Relaxed structures from a DFT study of the reaction Si-C + NH3 → Si-NH2 + H-C of one molecule with one Si-C bond in amorphous SiBCN with 8% H (modelled as Si28B24N54C8H10)

They can include metastable forms, forms that only their symmetry keeps from distorting, and reference structures, such as a clean host or a free molecule. Many lattices were held, and may come from another functional. Learned potentials proposed many of the starting structures, and made any amorphous part.

A cell of the film with the gas or its products, at a minimum along the reaction's path (24 B, 8 C, 13 H, 55 N and 28 Si atoms), relaxed in r2SCAN+rVV10:
128
Lattice="10.8446 0.0363 -0.2325 0.0377 11.1321 0.0623 -0.2344 0.0622 10.9848" pbc="T T T"
N 4.539 4.083 0.092
H 8.907 1.029 0.199
N 7.98 6.837 0.171
N 6.339 0.568 0.256
B 2.141 7.228 0.263
Si 3.328 2.868 0.418
N 3.565 7.663 0.5
N 4.128 1.373 0.581
N 8.51 1.885 0.581
C 7.324 4.052 0.555
B 5.78 4.554 0.841
H 0.161 7.749 0.763
N 1.124 8.057 0.902
C 1.27 11.109 0.985
B 6.223 9.009 1.344
Si 5.242 0.376 1.585
N 5.719 5.724 1.715
Si 7.244 6.678 1.687
N 5.065 9.803 1.75
Si 1.206 9.483 1.926
Si 1.449 1.341 2.032
N 2.488 2.689 1.988
B 8.067 4.276 2.022
Si 3.906 8.526 2.07
Si 7.792 1.642 2.165
N 6.954 8.246 2.308
N 8.598 0.218 2.565
N 8.205 5.625 2.582
N 6.151 1.196 2.746
H 2.705 5.163 2.772
N 2.657 9.377 2.817
N 8.374 3.154 2.9
H 8.025 10.627 3
N -0.002 9.645 3.115
Si 10.123 0.081 3.241
N 3.494 4.723 3.244
Si 4.853 5.731 3.206
N 0.302 1.472 3.274
N 4.326 7.354 3.307
Si 3.233 3.076 3.579
B 6.685 8.307 3.723
Si 7.644 5.806 4.188
B 2.845 9.984 4.191
Si 5.369 0.915 4.277
B 0.611 2.32 4.447
N 6.018 5.138 4.402
N 5.622 9.066 4.376
C 3.654 0.139 4.467
N 4.673 2.592 4.485
Si 8.746 3.334 4.609
N 7.404 7.436 4.579
B 4.596 8.081 4.556
N 2.005 2.604 4.723
H 10.418 6.972 4.848
Si 0.124 9.244 4.842
N 8.879 5.031 5.041
C 10.065 10.872 5.056
N 10.391 2.755 5.208
N 10.155 7.89 5.192
N 7.271 2.821 5.309
Si 5.762 3.689 5.295
C 1.876 9.129 5.32
N 6.795 11.033 5.31
H 7.006 7.517 5.524
B 6.191 9.726 5.52
Si 2.792 1.321 5.727
H 2.59 3.991 5.672
N 3.961 7.814 5.811
Si 8.481 10.824 5.879
B 2.515 7.835 5.993
H 7.31 2.238 6.135
N 2.853 4.825 6.201
B 9.232 7.952 6.268
N 1.457 0.363 6.371
Si 10.609 0.941 6.365
B 8.942 5.333 6.442
B 2.142 10.177 6.44
N 6.223 8.982 6.737
N 8.777 9.271 6.724
N 5.105 3.853 6.942
B 1.799 5.53 6.896
N 8.886 0.924 6.978
Si 10.659 3.539 6.963
N 8.818 6.682 6.978
N 2.062 6.946 7.125
H 5.83 0.704 7.174
N 9.086 4.106 7.248
B 3.853 4.591 7.212
Si 4.45 8.661 7.241
N 3.288 10.026 7.322
B 4.93 2.493 7.444
N 6.111 1.62 7.528
C 3.42 1.875 7.489
N 0.863 4.759 7.764
N 0.304 2.074 7.895
Si 7.596 9.287 7.885
Si 7.725 1.315 8.21
B 3.09 6.649 8.179
H 5.627 10.272 8.225
Si 3.391 0.23 8.331
B 8.228 6.654 8.29
B 8.351 4.04 8.481
N 5.229 9.425 8.602
Si 1.834 2.079 8.651
C 3.435 5.16 8.662
N 3.907 7.674 8.665
H 5.882 8.678 8.819
N 7.981 5.364 8.943
N 7.753 7.913 8.919
N 7.506 10.769 8.92
N 7.998 2.792 9.202
Si 1.795 4.798 9.327
H 4.547 9.566 9.335
N 4.709 0.3 9.411
N 1.975 0.452 9.354
B 4.386 5.017 9.899
N 1.934 3.17 10.034
N 5.465 5.996 10.035
Si 6.247 10.599 10.104
Si 4.621 7.516 10.284
B 7.324 7.965 10.303
Si 7.106 5.53 10.364
N 1.403 6.096 10.48
B 1.537 0.197 10.598
B 4.839 1.026 10.588
H 0.386 6.1 10.598
B 7.754 2.906 10.689
C 6.136 8.846 10.806

A cell of the film with the gas or its products, at a minimum along the reaction's path (24 B, 8 C, 13 H, 55 N and 28 Si atoms), relaxed in r2SCAN+rVV10:
128
Lattice="10.8446 0.0363 -0.2325 0.0377 11.1321 0.0623 -0.2344 0.0622 10.9848" pbc="T T T"
N 4.565 4.063 0.084
N 6.336 0.472 0.236
H 8.86 0.976 0.175
N 8.058 6.801 0.171
B 2.165 7.216 0.241
Si 3.358 2.84 0.409
C 7.353 4.031 0.55
N 3.59 7.645 0.467
N 4.151 1.344 0.597
N 8.482 1.838 0.56
B 5.813 4.553 0.818
H 0.187 7.729 0.75
N 1.148 8.041 0.889
C 1.288 11.088 0.971
B 6.261 8.961 1.375
Si 5.264 0.324 1.567
N 5.757 5.73 1.69
Si 7.296 6.676 1.682
N 5.094 9.754 1.771
Si 1.223 9.464 1.92
Si 1.458 1.326 2.013
N 2.492 2.676 1.968
B 8.093 4.249 2.013
Si 3.922 8.501 2.05
Si 7.803 1.611 2.159
N 7.037 8.241 2.345
N 8.623 0.196 2.56
N 8.232 5.598 2.577
N 6.168 1.16 2.728
H 2.739 5.143 2.72
N 2.673 9.347 2.812
N 8.4 3.124 2.885
H 8.057 10.575 2.942
N 0.02 9.625 3.117
Si 10.141 0.06 3.24
N 3.522 4.706 3.206
Si 4.883 5.713 3.175
N 0.317 1.449 3.264
N 4.357 7.334 3.282
Si 3.246 3.064 3.552
B 6.737 8.289 3.748
Si 7.664 5.773 4.176
B 2.858 9.967 4.181
Si 5.381 0.898 4.256
B 0.625 2.308 4.428
N 6.036 5.115 4.373
N 5.656 9.03 4.396
C 3.668 0.116 4.464
N 4.686 2.574 4.458
B 4.618 8.055 4.527
Si 8.765 3.309 4.596
N 7.417 7.394 4.611
N 2.018 2.599 4.697
Si 0.133 9.231 4.847
H 10.432 6.964 4.879
N 8.897 5.006 5.032
C 10.075 10.852 5.059
N 10.409 2.739 5.194
N 10.158 7.886 5.205
N 7.285 2.8 5.283
Si 5.778 3.669 5.267
C 1.886 9.118 5.326
N 6.8 11.015 5.298
H 6.981 7.422 5.536
B 6.173 9.729 5.533
Si 2.8 1.317 5.702
H 2.609 3.995 5.657
N 3.96 7.786 5.771
Si 8.479 10.812 5.868
B 2.517 7.82 5.979
H 7.304 2.217 6.112
N 2.872 4.831 6.184
B 9.196 7.94 6.251
N 1.478 0.346 6.372
Si 10.618 0.926 6.359
B 8.948 5.316 6.432
B 2.167 10.168 6.444
N 8.689 9.245 6.689
N 6.113 9.071 6.824
Si 10.676 3.533 6.945
N 5.128 3.857 6.912
B 1.826 5.525 6.899
N 8.897 0.91 6.963
N 8.808 6.666 6.964
N 2.11 6.944 7.142
H 5.837 0.692 7.21
N 9.103 4.093 7.237
B 3.881 4.592 7.189
Si 4.427 8.623 7.185
N 3.323 10.018 7.344
C 3.416 1.9 7.43
B 4.948 2.492 7.408
N 6.135 1.629 7.477
N 0.886 4.753 7.752
N 0.312 2.068 7.881
Si 7.57 9.302 7.917
H 5.311 10.15 8.048
Si 7.735 1.302 8.2
B 3.163 6.649 8.164
Si 3.4 0.283 8.309
B 8.233 6.644 8.282
B 8.373 4.026 8.473
Si 1.84 2.086 8.631
N 4.04 7.666 8.617
C 3.469 5.164 8.654
H 5.71 8.664 8.777
N 8.012 5.35 8.936
N 7.751 7.899 8.915
N 5.296 9.587 8.892
N 7.537 10.774 8.922
N 8.014 2.779 9.191
N 1.975 0.455 9.334
N 4.718 0.486 9.329
Si 1.825 4.794 9.317
H 4.388 9.517 9.339
B 4.42 4.992 9.891
N 1.965 3.165 10.016
N 5.509 5.957 10.033
Si 6.215 10.542 10.041
Si 4.705 7.491 10.307
B 7.356 7.925 10.314
Si 7.158 5.505 10.368
N 1.423 6.087 10.462
B 1.547 0.191 10.579
B 4.859 1.024 10.576
H 0.405 6.088 10.581
B 7.759 2.881 10.675
C 6.17 8.757 10.861

A cell of the film with the gas or its products, at a minimum along the reaction's path (24 B, 8 C, 13 H, 55 N and 28 Si atoms), relaxed in r2SCAN+rVV10:
128
Lattice="10.8446 0.0363 -0.2325 0.0377 11.1321 0.0623 -0.2344 0.0622 10.9848" pbc="T T T"
C 6.227 8.431 -0.02
H 8.7 0.904 0.109
N 4.488 4.019 0.098
N 6.184 0.25 0.195
N 8.036 6.825 0.168
B 2.1 7.172 0.267
Si 3.301 2.809 0.428
N 8.285 1.754 0.48
C 7.377 4.044 0.523
N 3.521 7.532 0.546
N 4.072 1.276 0.679
B 5.74 4.747 0.654
H 0.121 7.726 0.75
N 1.089 8.016 0.895
C 1.278 11.065 0.956
B 6.204 8.845 1.465
Si 5.205 0.205 1.597
N 5.725 5.815 1.693
Si 7.282 6.685 1.69
N 5.045 9.649 1.835
Si 1.2 9.439 1.918
Si 1.441 1.3 2.01
N 2.435 2.681 1.964
B 8.08 4.229 1.97
Si 7.789 1.591 2.145
Si 3.868 8.401 2.125
N 7.088 8.246 2.401
N 8.653 0.198 2.537
N 8.213 5.579 2.554
N 6.166 1.088 2.678
H 2.745 5.149 2.731
H 8.119 10.501 2.744
N 8.431 3.1 2.831
N 2.635 9.306 2.828
N 0.019 9.608 3.134
N 3.54 4.691 3.176
Si 4.891 5.715 3.192
N 0.313 1.433 3.264
Si 10.185 11.175 3.312
N 4.332 7.314 3.412
Si 3.25 3.059 3.522
B 6.768 8.293 3.802
Si 5.383 0.877 4.218
Si 7.675 5.772 4.159
B 2.859 9.935 4.192
C 3.665 0.106 4.425
B 0.633 2.321 4.401
N 4.708 2.559 4.405
N 6.054 5.112 4.356
Si 8.793 3.328 4.545
N 5.685 9.016 4.454
N 7.437 7.379 4.645
N 2.023 2.609 4.666
B 4.648 8.05 4.658
H 10.432 6.98 4.938
Si 0.173 9.224 4.868
N 8.921 5.026 5.012
C 10.102 10.837 5.066
N 7.31 2.824 5.214
N 10.426 2.772 5.158
Si 5.793 3.664 5.22
N 10.171 7.912 5.247
N 6.811 11.035 5.283
C 1.933 9.108 5.363
H 2.581 4.048 5.609
H 6.999 7.378 5.568
B 6.181 9.754 5.567
Si 2.794 1.32 5.651
N 4.04 7.848 5.94
Si 8.493 10.815 5.854
H 7.317 2.185 5.995
N 2.853 4.879 6.143
B 2.597 7.845 6.076
Si 10.643 0.933 6.324
B 9.193 7.986 6.277
N 1.5 0.349 6.366
B 8.955 5.353 6.415
B 2.205 10.171 6.478
N 8.675 9.283 6.734
N 8.925 0.982 6.87
Si 10.677 3.55 6.909
N 5.122 3.888 6.851
B 1.828 5.559 6.901
N 6.116 9.169 6.884
H 5.938 0.754 6.96
N 8.801 6.703 6.965
B 3.868 4.606 7.136
N 9.112 4.13 7.217
N 2.147 6.956 7.208
N 6.16 1.679 7.343
C 3.401 1.949 7.332
B 4.942 2.523 7.325
Si 4.532 8.679 7.42
N 3.333 10.047 7.413
N 0.885 4.764 7.733
N 0.306 2.081 7.849
Si 7.497 9.339 7.937
Si 7.781 1.427 8.067
H 5.13 10.352 8.135
B 3.201 6.633 8.208
Si 3.412 0.386 8.277
B 8.225 6.7 8.281
B 8.379 4.08 8.446
Si 1.826 2.116 8.601
C 3.473 5.118 8.628
N 4.084 7.616 8.735
N 7.573 10.922 8.825
N 8.011 5.398 8.913
N 7.72 7.945 8.932
N 5.232 9.747 8.958
N 8.01 2.829 9.144
N 2.014 0.496 9.342
N 4.715 0.937 9.278
Si 1.809 4.792 9.301
H 4.344 9.736 9.47
Si 6.137 11.047 9.661
B 4.373 4.862 9.868
N 1.936 3.16 10.003
N 5.481 5.779 10.194
B 7.269 7.914 10.299
Si 7.228 5.486 10.377
H 0.348 6.134 10.439
N 1.371 6.083 10.426
Si 4.635 7.36 10.385
B 1.547 0.198 10.569
B 7.7 2.884 10.635
B 4.756 1.036 10.654
H 5.504 9.402 10.714

A cell of the film after the reaction (24 B, 8 C, 13 H, 55 N and 28 Si atoms), relaxed in r2SCAN+rVV10:
128
Lattice="10.8446 0.0363 -0.2325 0.0377 11.1321 0.0623 -0.2344 0.0622 10.9848" pbc="T T T"
C 6.3 8.402 0.033
N 6.153 0.231 0.104
H 8.654 0.882 0.084
N 4.507 4.023 0.095
N 8.109 6.795 0.186
B 2.12 7.173 0.271
Si 3.314 2.812 0.416
N 8.261 1.738 0.464
C 7.389 4.04 0.528
N 3.541 7.536 0.568
N 4.066 1.266 0.661
B 5.757 4.757 0.658
H 0.139 7.73 0.73
N 1.105 8.018 0.885
C 1.291 11.065 0.946
Si 5.231 0.197 1.547
B 6.245 8.821 1.521
N 5.748 5.831 1.698
Si 7.318 6.685 1.704
N 2.451 2.689 1.949
Si 1.214 9.442 1.905
N 5.085 9.642 1.853
Si 1.47 1.296 2.004
B 8.094 4.219 1.975
Si 7.795 1.584 2.132
Si 3.891 8.405 2.147
N 8.66 0.19 2.509
N 7.135 8.236 2.453
N 6.172 1.076 2.644
N 8.231 5.564 2.566
H 2.76 5.17 2.731
H 8.13 10.496 2.738
N 8.443 3.085 2.83
N 2.646 9.309 2.821
N 0.024 9.609 3.113
N 0.327 1.433 3.248
N 3.558 4.706 3.163
Si 4.909 5.729 3.199
Si 10.191 11.177 3.287
N 4.356 7.328 3.442
Si 3.264 3.073 3.501
B 6.799 8.283 3.853
Si 5.383 0.865 4.191
Si 7.686 5.753 4.17
B 2.853 9.94 4.185
C 3.661 0.11 4.41
B 0.646 2.319 4.382
N 4.721 2.555 4.377
N 6.066 5.101 4.354
Si 8.803 3.312 4.547
N 5.724 9.014 4.5
N 2.03 2.635 4.639
N 7.439 7.348 4.691
B 4.663 8.072 4.699
Si 0.161 9.227 4.846
H 10.439 6.978 4.916
N 8.937 5.01 5.016
C 10.087 10.843 5.039
N 10.435 2.743 5.161
N 7.318 2.817 5.217
Si 5.8 3.652 5.209
N 10.165 7.907 5.22
C 1.913 9.114 5.349
N 6.806 11.056 5.276
Si 2.789 1.336 5.623
H 2.593 4.069 5.595
H 6.974 7.326 5.6
B 6.184 9.779 5.611
Si 8.487 10.827 5.83
H 7.317 2.155 5.978
N 4.042 7.929 5.972
N 2.868 4.895 6.135
B 2.602 7.874 6.087
N 1.47 0.385 6.3
Si 10.628 0.97 6.284
B 9.19 7.98 6.252
B 8.968 5.35 6.417
B 2.154 10.199 6.439
N 8.675 9.282 6.702
N 5.127 3.879 6.835
N 8.92 0.981 6.863
Si 10.693 3.561 6.92
B 1.845 5.576 6.897
H 5.916 0.738 6.99
N 8.814 6.704 6.965
N 6.097 9.243 6.957
B 3.882 4.611 7.125
N 9.126 4.134 7.223
N 2.168 6.968 7.21
C 3.385 1.956 7.304
B 4.931 2.518 7.31
N 6.149 1.668 7.354
N 3.256 10.08 7.389
Si 4.486 8.831 7.466
N 0.905 4.775 7.731
N 0.299 2.087 7.853
Si 7.537 9.359 7.925
Si 7.78 1.428 8.059
Si 3.381 0.379 8.235
B 3.242 6.644 8.198
B 8.237 6.706 8.28
B 8.383 4.083 8.444
Si 1.821 2.122 8.593
C 3.504 5.125 8.619
N 4.106 7.628 8.739
N 7.547 10.919 8.81
N 8.014 5.403 8.908
N 7.748 7.962 8.947
N 8.005 2.832 9.138
N 5.102 9.708 9.055
N 4.64 0.935 9.236
H 5.665 8.887 9.242
N 1.989 0.499 9.319
Si 1.839 4.8 9.295
Si 6.047 11.077 9.527
H 4.336 9.637 9.732
B 4.399 4.865 9.863
N 1.957 3.167 9.991
N 5.505 5.785 10.209
B 7.345 7.895 10.34
Si 7.255 5.479 10.386
H 0.378 6.124 10.449
N 1.402 6.083 10.43
Si 4.646 7.354 10.417
B 1.538 0.2 10.549
B 4.716 1.011 10.615
B 7.692 2.878 10.628
H 5.776 9.476 10.836
